Relaxed structures: Pm-3n V3Sn(100) on P4/nmm LiOH(001)

1 cell of V3Sn(100) on 2 of LiOH(001), with [001] along [110]; the film is strained by +0.6% and +0.6% in the plane and −0.4% along its normal. The learned potential PET-MAD placed the film on the substrate, for up to three pairs of terminations. DFT then relaxed up to 6 Å on each side of the interface, with the rest of the substrate held and the rest of the film rigid, and the same atoms of each slab alone.

The interface (20 H, 20 Li, 20 O, 5 Sn and 15 V atoms), relaxed in r2SCAN+rVV10:
80
Lattice="3.5046 3.5046 0 -3.5046 3.5046 0 0 0 46.08" pbc="T T F"
H 0 1.744 7.117
H 0 5.248 7.117
O 0.003 1.748 8.073
O 0.003 5.253 8.073
Li 0.002 3.501 8.914
Li -1.751 5.254 8.912
Li 1.754 5.254 8.912
Li 0.002 7.006 8.914
O -1.749 3.502 9.756
O 1.756 3.502 9.756
H -1.763 3.493 10.716
H 1.742 3.493 10.716
H -0.009 1.746 11.192
H -0.009 5.251 11.192
O 0 1.752 12.152
O 0 5.257 12.152
Li 0 0 12.995
Li -1.752 1.752 12.995
Li 1.752 1.752 12.995
Li 0 3.505 12.995
O -1.752 3.505 13.837
O 1.752 3.505 13.837
H -1.752 3.505 14.801
H 1.752 3.505 14.801
H 0 1.752 15.275
H 0 5.257 15.275
O 0 1.752 16.239
O 0 5.257 16.239
Li 0 0 17.081
Li -1.752 1.752 17.081
Li 1.752 1.752 17.081
Li 0 3.505 17.081
O -1.752 3.505 17.923
O 1.752 3.505 17.923
H -1.752 3.505 18.887
H 1.752 3.505 18.887
H 0 1.752 19.361
H 0 5.257 19.361
O 0 1.752 20.325
O 0 5.257 20.325
Li 0 0 21.168
Li -1.752 1.752 21.168
Li 1.752 1.752 21.168
Li 0 3.505 21.168
O -1.752 3.505 22.01
O 1.752 3.505 22.01
H -1.721 3.489 22.97
H 1.727 3.519 22.97
H 0.053 1.481 23.425
H -0.018 5.493 23.459
O 0.025 1.659 24.368
O 0.009 5.319 24.404
Li 0.023 3.474 24.971
Li -1.721 1.746 25.245
Li -3.494 3.51 25.348
Li -1.752 5.249 25.278
O -1.5 3.512 26.073
O 1.55 3.54 26.063
H -1.986 3.188 26.873
H 2.027 3.291 26.896
V -0.023 3.892 27.79
Sn 1.196 1.63 28.904
V 0.349 5.965 29.134
V 2.052 4.29 29.153
V -0.488 3.458 30.165
V 2.13 2.584 31.389
V 0.385 0.852 31.504
Sn 1.25 5.212 31.548
V -0.505 3.445 32.737
Sn 1.338 1.785 33.945
V 2.22 4.407 33.943
V 0.454 6.17 33.943
V -0.497 3.455 35.172
Sn 1.253 5.21 36.301
V 0.375 0.83 36.366
V 2.137 2.592 36.553
V -0.51 3.442 37.68
V 1.953 4.184 38.628
V 0.239 5.91 38.635
Sn 1.1 1.547 39.051

The strained slab of Pm-3n V3Sn(100) alone (5 Sn and 15 V atoms), relaxed in r2SCAN+rVV10:
20
Lattice="3.5046 3.5046 0 -3.5046 3.5046 0 0 0 25.6" pbc="T T F"
V -0.091 3.845 7.238
Sn 1.181 1.613 8.093
V 2.043 4.288 8.421
V 0.351 5.981 8.422
V -0.479 3.457 9.433
V 2.136 2.569 10.642
V 0.391 0.823 10.767
Sn 1.256 5.193 10.823
V -0.507 3.429 12.015
Sn 1.349 1.78 13.209
V 2.23 4.401 13.207
V 0.465 6.165 13.208
V -0.487 3.449 14.437
V 0.386 0.824 15.63
Sn 1.263 5.204 15.565
V 2.147 2.587 15.818
V -0.499 3.436 16.945
V 1.963 4.178 17.892
V 0.249 5.904 17.899
Sn 1.11 1.541 18.315

The interface (20 H, 20 Li, 20 O, 5 Sn and 15 V atoms), relaxed in r2SCAN+rVV10:
80
Lattice="3.5046 3.5046 0 -3.5046 3.5046 0 0 0 46.08" pbc="T T F"
H 0 1.744 6.98
H 0 5.248 6.98
O 0.003 1.748 7.936
O 0.003 5.253 7.936
Li 0.002 3.501 8.777
Li -1.751 5.254 8.775
Li 1.754 5.254 8.775
Li 0.002 7.006 8.777
O -1.749 3.502 9.619
O 1.756 3.502 9.619
H -1.763 3.493 10.579
H 1.742 3.493 10.579
H -0.009 1.746 11.056
H -0.009 5.251 11.056
O 0 1.752 12.015
O 0 5.257 12.015
Li 0 0 12.858
Li -1.752 1.752 12.858
Li 1.752 1.752 12.858
Li 0 3.505 12.858
O -1.752 3.505 13.7
O 1.752 3.505 13.7
H -1.752 3.505 14.664
H 1.752 3.505 14.664
H 0 1.752 15.138
H 0 5.257 15.138
O 0 1.752 16.102
O 0 5.257 16.102
Li 0 0 16.944
Li -1.752 1.752 16.944
Li 1.752 1.752 16.944
Li 0 3.505 16.944
O -1.752 3.505 17.786
O 1.752 3.505 17.786
H -1.752 3.505 18.75
H 1.752 3.505 18.75
H 0 1.752 19.224
H 0 5.257 19.224
O 0 1.752 20.188
O 0 5.257 20.188
Li 0 0 21.031
Li -1.752 1.752 21.031
Li 1.752 1.752 21.031
Li 0 3.505 21.031
O -1.752 3.505 21.873
O 1.752 3.505 21.873
H -1.725 3.414 22.829
H 1.742 3.558 22.832
H 0.333 1.621 23.415
H -0.114 5.456 23.404
O 0.113 1.78 24.337
O 0.012 5.342 24.351
Li -0.067 3.549 24.907
Li -1.679 1.782 25.104
Li -3.423 3.566 25.273
Li -1.679 5.329 25.417
O -1.66 3.486 25.855
O 1.923 3.68 26.287
H 1.045 3.842 26.706
H -1.662 3.311 26.81
V 2.26 3.76 28.478
Sn -0.418 4.621 28.57
V 0.508 2.041 28.919
V -2.168 2.831 29.779
V 0.366 3.602 31.04
Sn -0.531 0.96 31.093
V -1.394 5.357 31.06
V -2.213 2.78 32.259
V 0.415 1.888 33.511
V 2.153 3.628 33.51
Sn -0.47 4.508 33.508
V -2.22 2.754 34.714
Sn -0.466 1.002 35.904
V 0.411 3.629 35.953
V -1.345 5.385 35.958
V -2.221 2.754 37.267
V 0.29 1.758 38.376
V 2.282 3.752 38.373
Sn -0.465 4.506 38.527
V -2.241 2.778 39.432

The strained slab of Pm-3n V3Sn(100) alone (5 Sn and 15 V atoms), relaxed in r2SCAN+rVV10:
20
Lattice="3.5046 3.5046 0 -3.5046 3.5046 0 0 0 25.6" pbc="T T F"
Sn -0.697 4.573 7.191
V 0.337 2.102 7.747
V 1.774 3.539 7.748
V -2.441 2.812 8.661
V 0.163 3.716 9.859
V -1.534 5.412 9.871
Sn -0.686 1.059 10.005
V -2.439 2.809 11.147
V 0.209 1.93 12.396
V 1.947 3.67 12.395
Sn -0.677 4.55 12.394
V -2.427 2.796 13.599
Sn -0.673 1.044 14.789
V 0.204 3.671 14.838
V -1.552 5.427 14.843
V -2.428 2.795 16.152
V 0.083 1.799 17.261
V 2.076 3.793 17.258
Sn -0.672 4.547 17.412
V -2.447 2.82 18.317
